Relaxed structures: BaAg2Al

Films of BaAg2Al with (10-10) faces were cut to different thicknesses. Each has the bulk's composition, and bare surfaces. Indices refer to the conventional cell of the ordered crystal (P63/mmc). The in-plane lattice was held at the bulk's, and all atoms relaxed.

BaAg2Al (P63/mmc), relaxed in PBEsol:
{"group": "P6_3/mmc", "cell": {"a": 4.565, "c": 11.483}, "sites": [["Ag", "4f", "1/3", "2/3", 0.5423], ["Al", "2a", 0, 0, 0], ["Ba", "2c", "1/3", "2/3", 0.25]]}

The (10-10) surface of BaAg2Al (P63/mmc), 4.0 Å film, relaxed in r2SCAN:
8
Lattice="4.6124 0 0 0 11.6797 0 0 0 15.6358" pbc="T T F"
Ag 0 6.135 6.456
Ag 0 11.385 6.456
Ba 0 2.92 7.187
Al 2.306 0 7.818
Al 2.306 5.84 7.818
Ba 0 8.76 8.449
Ag 0 0.295 9.18
Ag 0 5.545 9.18

The (10-10) surface of BaAg2Al (P63/mmc), 4.0 Å film, relaxed in PBEsol:
8
Lattice="4.5645 0 0 0 11.4827 0 0 0 15.6358" pbc="T T F"
Ag 0 6.042 6.459
Ag 0 11.182 6.459
Ba 0 2.871 7.179
Al 2.282 0 7.818
Al 2.282 5.741 7.818
Ba 0 8.612 8.456
Ag 0 0.301 9.177
Ag 0 5.441 9.177

The (10-10) surface of BaAg2Al (P63/mmc), 7.9 Å film, relaxed in r2SCAN:
16
Lattice="4.6124 0 0 0 11.6797 0 0 0 19.5896" pbc="T T F"
Ba 0 2.92 6.612
Ag 0 6.204 6.609
Ag 0 11.316 6.609
Al 2.306 0.324 7.779
Al 2.306 5.516 7.779
Ba 0 8.76 8.932
Ag 0 0.575 9.255
Ag 0 5.265 9.255
Ag 2.306 6.414 10.335
Ag 2.306 11.105 10.335
Ba 2.306 2.92 10.657
Al 0 6.164 11.811
Al 0 11.356 11.811
Ag 2.306 0.364 12.98
Ag 2.306 5.476 12.98
Ba 2.306 8.76 12.977

The (10-10) surface of BaAg2Al (P63/mmc), 7.9 Å film, relaxed in PBEsol:
16
Lattice="4.5645 0 0 0 11.4827 0 0 0 19.5896" pbc="T T F"
Ag 0 6.109 6.639
Ag 0 11.115 6.639
Ba 0 2.871 6.663
Al 2.282 0.33 7.804
Al 2.282 5.411 7.804
Ba 0 8.612 8.95
Ag 0 0.59 9.258
Ag 0 5.151 9.258
Ag 2.282 6.331 10.331
Ag 2.282 10.893 10.331
Ba 2.282 2.871 10.639
Al 0 6.072 11.785
Al 0 11.152 11.785
Ba 2.282 8.612 12.926
Ag 2.282 0.368 12.95
Ag 2.282 5.374 12.95

The (10-10) surface of BaAg2Al (P63/mmc), 11.9 Å film, relaxed in r2SCAN:
24
Lattice="4.6124 0 0 0 11.6797 0 0 0 23.5433" pbc="T T F"
Ba 0 2.92 6.635
Ag 0 6.275 6.593
Ag 0 11.244 6.593
Al 2.306 0.201 7.813
Al 2.306 5.639 7.813
Ba 0 8.76 8.947
Ag 0 0.554 9.177
Ag 0 5.285 9.177
Ag 2.306 6.335 10.43
Ag 2.306 11.184 10.43
Ba 2.306 2.92 10.538
Al 0 0 11.772
Al 0 5.84 11.772
Ba 2.306 8.76 13.005
Ag 2.306 0.495 13.113
Ag 2.306 5.345 13.113
Ag 0 6.394 14.367
Ag 0 11.125 14.367
Ba 0 2.92 14.596
Al 2.306 6.041 15.731
Al 2.306 11.479 15.731
Ba 0 8.76 16.909
Ag 0 0.435 16.951
Ag 0 5.405 16.951

The (10-10) surface of BaAg2Al (P63/mmc), 11.9 Å film, relaxed in PBEsol:
24
Lattice="4.5645 0 0 0 11.4827 0 0 0 23.5433" pbc="T T F"
Ag 0 6.184 6.636
Ag 0 11.04 6.636
Ba 0 2.871 6.698
Al 2.282 0.197 7.841
Al 2.282 5.544 7.841
Ba 0 8.612 8.993
Ag 0 0.564 9.198
Ag 0 5.177 9.198
Ag 2.282 6.241 10.442
Ag 2.282 10.983 10.442
Ba 2.282 2.871 10.555
Al 0 0 11.772
Al 0 5.741 11.772
Ba 2.282 8.612 12.988
Ag 2.282 0.5 13.101
Ag 2.282 5.241 13.101
Ag 0 6.306 14.345
Ag 0 10.918 14.345
Ba 0 2.871 14.55
Al 2.282 5.938 15.703
Al 2.282 11.286 15.703
Ba 0 8.612 16.845
Ag 0 0.443 16.907
Ag 0 5.299 16.907
